Relaxed structures from a DFT study of As on Ge's site in Ge (Fd-3m)

They can include metastable forms and reference structures, such as a clean host or a free molecule. Learned potentials proposed many of the starting structures, and made any amorphous part.

The perfect supercell (Ge440), relaxed in r2SCAN:
440
Lattice="-14.19 8.514 17.028 -8.514 -17.028 -14.19 5.676 -5.676 22.7039" pbc="T T T"
Ge -8.514 -17.028 -11.352
Ge -7.096 -15.609 -9.934
Ge -8.514 -14.19 -8.514
Ge -5.676 -11.352 -8.514
Ge -7.096 -18.447 -7.096
Ge -9.934 -15.609 -7.096
Ge -12.772 -12.771 -7.096
Ge -7.096 -12.771 -7.096
Ge -8.514 -17.028 -5.676
Ge -11.352 -14.19 -5.676
Ge -5.676 -14.19 -5.676
Ge -8.514 -11.352 -5.676
Ge -5.676 -8.514 -5.676
Ge -7.096 -15.609 -4.258
Ge -15.61 -12.771 -4.258
Ge -9.934 -12.771 -4.258
Ge -7.096 -9.933 -4.257
Ge -4.258 -7.095 -4.257
Ge -5.676 -17.028 -2.838
Ge -8.514 -14.19 -2.838
Ge -17.028 -11.352 -2.838
Ge -11.352 -11.352 -2.838
Ge -5.676 -11.352 -2.838
Ge -8.514 -8.514 -2.838
Ge -5.676 -5.676 -2.837
Ge -7.096 -18.447 -1.42
Ge -9.934 -15.609 -1.42
Ge -4.258 -15.609 -1.42
Ge -12.772 -12.771 -1.42
Ge -7.096 -12.771 -1.42
Ge -15.61 -9.933 -1.42
Ge -9.934 -9.933 -1.419
Ge -4.258 -9.933 -1.419
Ge -7.096 -7.095 -1.419
Ge -4.258 -4.257 -1.419
Ge -5.676 -19.866 0
Ge -8.514 -17.028 0
Ge -11.352 -14.19 0
Ge -5.676 -14.19 0
Ge -14.19 -11.352 0
Ge -8.514 -11.352 0
Ge -2.838 -11.352 0
Ge -17.028 -8.514 0
Ge -11.352 -8.514 0
Ge -5.676 -8.514 0
Ge -8.514 -5.676 0.001
Ge -2.838 -5.676 0.001
Ge -5.676 -2.838 0
Ge -4.258 -18.447 1.418
Ge -7.096 -15.609 1.418
Ge -15.61 -12.771 1.418
Ge -9.934 -12.771 1.418
Ge -4.258 -12.771 1.418
Ge -18.448 -9.933 1.418
Ge -12.772 -9.933 1.418
Ge -7.096 -9.933 1.418
Ge -15.61 -7.095 1.418
Ge -9.934 -7.095 1.418
Ge -4.258 -7.095 1.419
Ge -7.096 -4.257 1.419
Ge -1.42 -4.257 1.419
Ge -4.258 -1.419 1.418
Ge -5.676 -17.028 2.838
Ge -14.19 -14.19 2.838
Ge -8.514 -14.19 2.838
Ge -2.838 -14.19 2.838
Ge -17.028 -11.352 2.838
Ge -11.352 -11.352 2.838
Ge -5.676 -11.352 2.838
Ge -19.866 -8.514 2.838
Ge -14.19 -8.514 2.838
Ge -8.514 -8.514 2.838
Ge -2.838 -8.514 2.838
Ge -11.352 -5.676 2.838
Ge -5.676 -5.676 2.839
Ge -8.514 -2.838 2.839
Ge -2.838 -2.838 2.838
Ge -4.258 -21.285 4.256
Ge -7.096 -18.447 4.256
Ge -9.934 -15.609 4.256
Ge -4.258 -15.609 4.256
Ge -12.772 -12.771 4.256
Ge -7.096 -12.771 4.256
Ge -15.61 -9.933 4.256
Ge -9.934 -9.933 4.256
Ge -4.258 -9.933 4.257
Ge -18.448 -7.095 4.256
Ge -12.772 -7.095 4.256
Ge -7.096 -7.095 4.257
Ge -1.42 -7.095 4.257
Ge -15.61 -4.257 4.256
Ge -9.934 -4.257 4.257
Ge -4.258 -4.257 4.257
Ge -7.096 -1.419 4.256
Ge -1.42 -1.419 4.256
Ge -4.258 1.419 4.256
Ge -5.676 -19.866 5.676
Ge -8.514 -17.028 5.676
Ge -2.838 -17.028 5.676
Ge -11.352 -14.19 5.676
Ge -5.676 -14.19 5.676
Ge -14.19 -11.352 5.676
Ge -8.514 -11.352 5.676
Ge -2.838 -11.352 5.677
Ge -17.028 -8.514 5.676
Ge -11.352 -8.514 5.676
Ge -5.676 -8.514 5.676
Ge -19.866 -5.676 5.676
Ge -14.19 -5.676 5.676
Ge -8.514 -5.676 5.677
Ge -2.838 -5.676 5.677
Ge -11.352 -2.838 5.676
Ge -5.676 -2.838 5.676
Ge 0 -2.838 5.676
Ge -8.514 0 5.676
Ge -2.838 0 5.676
Ge -4.258 -18.447 7.094
Ge -12.772 -15.609 7.094
Ge -7.096 -15.609 7.094
Ge -15.61 -12.771 7.094
Ge -9.934 -12.771 7.094
Ge -4.258 -12.771 7.095
Ge -18.448 -9.933 7.094
Ge -12.772 -9.933 7.094
Ge -7.096 -9.933 7.094
Ge -1.42 -9.933 7.095
Ge -15.61 -7.095 7.094
Ge -9.934 -7.095 7.094
Ge -4.258 -7.095 7.095
Ge -18.448 -4.257 7.094
Ge -12.772 -4.257 7.094
Ge -7.096 -4.257 7.095
Ge -1.42 -4.257 7.094
Ge -15.61 -1.419 7.094
Ge -9.934 -1.419 7.094
Ge -4.258 -1.419 7.094
Ge -7.096 1.419 7.094
Ge -2.838 -19.866 8.514
Ge -5.676 -17.028 8.514
Ge -14.19 -14.19 8.514
Ge -8.514 -14.19 8.514
Ge -2.838 -14.19 8.514
Ge -17.028 -11.352 8.514
Ge -11.352 -11.352 8.514
Ge -5.676 -11.352 8.514
Ge -19.866 -8.514 8.514
Ge -14.19 -8.514 8.514
Ge -8.514 -8.514 8.514
Ge -2.838 -8.514 8.515
Ge -17.028 -5.676 8.514
Ge -11.352 -5.676 8.514
Ge -5.676 -5.676 8.515
Ge 0 -5.676 8.514
Ge -14.19 -2.838 8.514
Ge -8.514 -2.838 8.514
Ge -2.838 -2.838 8.514
Ge -11.352 0 8.514
Ge -5.676 0 8.514
Ge -8.514 2.838 8.514
Ge -4.258 -21.285 9.932
Ge -7.096 -18.447 9.932
Ge -1.42 -18.447 9.932
Ge -9.934 -15.609 9.932
Ge -4.258 -15.609 9.932
Ge -12.772 -12.771 9.932
Ge -7.096 -12.771 9.932
Ge -1.42 -12.771 9.932
Ge -15.61 -9.933 9.932
Ge -9.934 -9.933 9.932
Ge -4.258 -9.933 9.933
Ge -18.448 -7.095 9.932
Ge -12.772 -7.095 9.932
Ge -7.096 -7.095 9.932
Ge -1.42 -7.095 9.932
Ge -15.61 -4.257 9.932
Ge -9.934 -4.257 9.933
Ge -4.258 -4.257 9.932
Ge 1.418 -4.257 9.932
Ge -18.448 -1.419 9.932
Ge -12.772 -1.419 9.932
Ge -7.096 -1.419 9.932
Ge -1.42 -1.419 9.932
Ge -9.934 1.419 9.932
Ge -4.258 1.419 9.932
Ge -5.676 -19.866 11.352
Ge -8.514 -17.028 11.352
Ge -2.838 -17.028 11.352
Ge -11.352 -14.19 11.352
Ge -5.676 -14.19 11.352
Ge 0 -14.19 11.352
Ge -14.19 -11.352 11.352
Ge -8.514 -11.352 11.352
Ge -2.838 -11.352 11.352
Ge -17.028 -8.514 11.352
Ge -11.352 -8.514 11.352
Ge -5.676 -8.514 11.352
Ge 0 -8.514 11.352
Ge -14.19 -5.676 11.352
Ge -8.514 -5.676 11.352
Ge -2.838 -5.676 11.352
Ge -17.028 -2.838 11.352
Ge -11.352 -2.838 11.352
Ge -5.676 -2.838 11.352
Ge 0 -2.838 11.352
Ge -14.19 0 11.352
Ge -8.514 0 11.352
Ge -2.838 0 11.352
Ge -11.352 2.838 11.352
Ge -5.676 2.838 11.352
Ge -4.258 -18.447 12.77
Ge -12.772 -15.609 12.77
Ge -7.096 -15.609 12.77
Ge -1.42 -15.609 12.77
Ge -15.61 -12.771 12.77
Ge -9.934 -12.771 12.77
Ge -4.258 -12.771 12.771
Ge -18.448 -9.933 12.77
Ge -12.772 -9.933 12.77
Ge -7.096 -9.933 12.77
Ge -1.42 -9.933 12.77
Ge -15.61 -7.095 12.77
Ge -9.934 -7.095 12.77
Ge -4.258 -7.095 12.77
Ge 1.418 -7.095 12.77
Ge -18.448 -4.257 12.77
Ge -12.772 -4.257 12.77
Ge -7.096 -4.257 12.77
Ge -1.42 -4.257 12.77
Ge -15.61 -1.419 12.77
Ge -9.934 -1.419 12.77
Ge -4.258 -1.419 12.77
Ge -12.772 1.419 12.77
Ge -7.096 1.419 12.77
Ge -9.934 4.257 12.77
Ge -11.352 -17.028 14.19
Ge -5.676 -17.028 14.19
Ge -14.19 -14.19 14.19
Ge -8.514 -14.19 14.19
Ge -2.838 -14.19 14.19
Ge -17.028 -11.352 14.19
Ge -11.352 -11.352 14.19
Ge -5.676 -11.352 14.19
Ge 0 -11.352 14.19
Ge -14.19 -8.514 14.19
Ge -8.514 -8.514 14.19
Ge -2.838 -8.514 14.19
Ge -17.028 -5.676 14.19
Ge -11.352 -5.676 14.19
Ge -5.676 -5.676 14.19
Ge 0 -5.676 14.19
Ge -14.19 -2.838 14.19
Ge -8.514 -2.838 14.19
Ge -2.838 -2.838 14.19
Ge -17.028 0 14.19
Ge -11.352 0 14.19
Ge -5.676 0 14.19
Ge -14.19 2.838 14.19
Ge -8.514 2.838 14.19
Ge -11.352 5.676 14.19
Ge -9.934 -15.609 15.608
Ge -4.258 -15.609 15.609
Ge -12.772 -12.771 15.608
Ge -7.096 -12.771 15.608
Ge -1.42 -12.771 15.608
Ge -15.61 -9.933 15.608
Ge -9.934 -9.933 15.608
Ge -4.258 -9.933 15.609
Ge 1.418 -9.933 15.608
Ge -12.772 -7.095 15.608
Ge -7.096 -7.095 15.608
Ge -1.42 -7.095 15.608
Ge -15.61 -4.257 15.608
Ge -9.934 -4.257 15.608
Ge -4.258 -4.257 15.608
Ge 1.418 -4.257 15.608
Ge -12.772 -1.419 15.608
Ge -7.096 -1.419 15.608
Ge -1.42 -1.419 15.608
Ge -15.61 1.419 15.608
Ge -9.934 1.419 15.608
Ge -4.258 1.419 15.608
Ge -12.772 4.257 15.608
Ge -8.514 -17.028 17.028
Ge -11.352 -14.19 17.028
Ge -5.676 -14.19 17.028
Ge -14.19 -11.352 17.028
Ge -8.514 -11.352 17.028
Ge -2.838 -11.352 17.028
Ge -17.028 -8.514 17.028
Ge -11.352 -8.514 17.028
Ge -5.676 -8.514 17.028
Ge 0 -8.514 17.028
Ge -14.19 -5.676 17.028
Ge -8.514 -5.676 17.028
Ge -2.838 -5.676 17.028
Ge 2.838 -5.676 17.028
Ge -11.352 -2.838 17.028
Ge -5.676 -2.838 17.028
Ge 0 -2.838 17.028
Ge -14.19 0 17.028
Ge -8.514 0 17.028
Ge -2.838 0 17.028
Ge -11.352 2.838 17.028
Ge -14.19 5.676 17.028
Ge -12.772 -15.609 18.446
Ge -7.096 -15.609 18.446
Ge -15.61 -12.771 18.446
Ge -9.934 -12.771 18.446
Ge -4.258 -12.771 18.446
Ge -12.772 -9.933 18.446
Ge -7.096 -9.933 18.446
Ge -1.42 -9.933 18.446
Ge -15.61 -7.095 18.446
Ge -9.934 -7.095 18.446
Ge -4.258 -7.095 18.446
Ge 1.418 -7.095 18.446
Ge -12.772 -4.257 18.446
Ge -7.096 -4.257 18.446
Ge -1.42 -4.257 18.446
Ge -15.61 -1.419 18.446
Ge -9.934 -1.419 18.446
Ge -4.258 -1.419 18.446
Ge -12.772 1.419 18.446
Ge -7.096 1.419 18.446
Ge -9.934 4.257 18.446
Ge -12.772 7.095 18.446
Ge -14.19 -14.19 19.866
Ge -8.514 -14.19 19.866
Ge -17.028 -11.352 19.866
Ge -11.352 -11.352 19.866
Ge -5.676 -11.352 19.866
Ge -14.19 -8.514 19.866
Ge -8.514 -8.514 19.866
Ge -2.838 -8.514 19.867
Ge 2.838 -8.514 19.866
Ge -11.352 -5.676 19.866
Ge -5.676 -5.676 19.866
Ge 0 -5.676 19.866
Ge -14.19 -2.838 19.866
Ge -8.514 -2.838 19.866
Ge -2.838 -2.838 19.866
Ge -11.352 0 19.866
Ge -5.676 0 19.866
Ge -14.19 2.838 19.866
Ge -8.514 2.838 19.866
Ge -11.352 5.676 19.866
Ge -12.772 -12.771 21.284
Ge -7.096 -12.771 21.284
Ge -15.61 -9.933 21.284
Ge -9.934 -9.933 21.284
Ge -4.258 -9.933 21.285
Ge -12.772 -7.095 21.284
Ge -7.096 -7.095 21.284
Ge -1.42 -7.095 21.284
Ge 4.256 -7.095 21.284
Ge -15.61 -4.257 21.284
Ge -9.934 -4.257 21.284
Ge -4.258 -4.257 21.285
Ge 1.418 -4.257 21.284
Ge -12.772 -1.419 21.284
Ge -7.096 -1.419 21.284
Ge -1.42 -1.419 21.284
Ge -9.934 1.419 21.284
Ge -12.772 4.257 21.284
Ge -14.19 -11.352 22.704
Ge -8.514 -11.352 22.704
Ge -11.352 -8.514 22.704
Ge -5.676 -8.514 22.704
Ge -14.19 -5.676 22.704
Ge -8.514 -5.676 22.704
Ge -2.838 -5.676 22.704
Ge 2.838 -5.676 22.704
Ge -11.352 -2.838 22.704
Ge -5.676 -2.838 22.704
Ge 0 -2.838 22.704
Ge -14.19 0 22.704
Ge -8.514 0 22.704
Ge -2.838 0 22.704
Ge -11.352 2.838 22.704
Ge -15.61 -12.771 24.122
Ge -12.772 -9.933 24.122
Ge -7.096 -9.933 24.122
Ge -15.61 -7.095 24.122
Ge -9.934 -7.095 24.122
Ge -4.258 -7.095 24.122
Ge -12.772 -4.257 24.122
Ge -7.096 -4.257 24.123
Ge -1.42 -4.257 24.122
Ge -9.934 -1.419 24.122
Ge -4.258 -1.419 24.122
Ge -12.772 1.419 24.122
Ge -7.096 1.419 24.122
Ge -9.934 4.257 24.122
Ge -11.352 -11.352 25.542
Ge -14.19 -8.514 25.542
Ge -8.514 -8.514 25.542
Ge -11.352 -5.676 25.542
Ge -5.676 -5.676 25.542
Ge 0 -5.676 25.542
Ge -14.19 -2.838 25.542
Ge -8.514 -2.838 25.542
Ge -2.838 -2.838 25.542
Ge -11.352 0 25.542
Ge -5.676 0 25.542
Ge -8.514 2.838 25.542
Ge -11.352 5.676 25.542
Ge -12.772 -7.095 26.96
Ge -7.096 -7.095 26.96
Ge -9.934 -4.257 26.96
Ge -4.258 -4.257 26.96
Ge -12.772 -1.419 26.96
Ge -7.096 -1.419 26.96
Ge -1.42 -1.419 26.96
Ge -9.934 1.419 26.96
Ge -11.352 -8.514 28.38
Ge -8.514 -5.676 28.38
Ge -11.352 -2.838 28.38
Ge -5.676 -2.838 28.38
Ge 0 -2.838 28.38
Ge -8.514 0 28.38
Ge -11.352 2.838 28.38
Ge -12.772 -4.257 29.798
Ge -7.096 -4.257 29.798
Ge -9.934 -1.419 29.798
Ge -4.258 -1.419 29.798
Ge -7.096 1.419 29.798
Ge -9.934 4.257 29.798
Ge -11.352 -5.676 31.218
Ge -8.514 -2.838 31.218
Ge -11.352 0 31.218
Ge -5.676 0 31.218
Ge -8.514 2.838 31.218
Ge -9.934 -4.257 32.636
Ge -7.096 -1.419 32.636
Ge -9.934 1.419 32.636
Ge -11.352 -2.838 34.056
Ge -8.514 0 34.056
Ge -9.934 -1.419 35.474
Ge -7.096 1.419 35.474
Ge -8.514 2.838 36.894
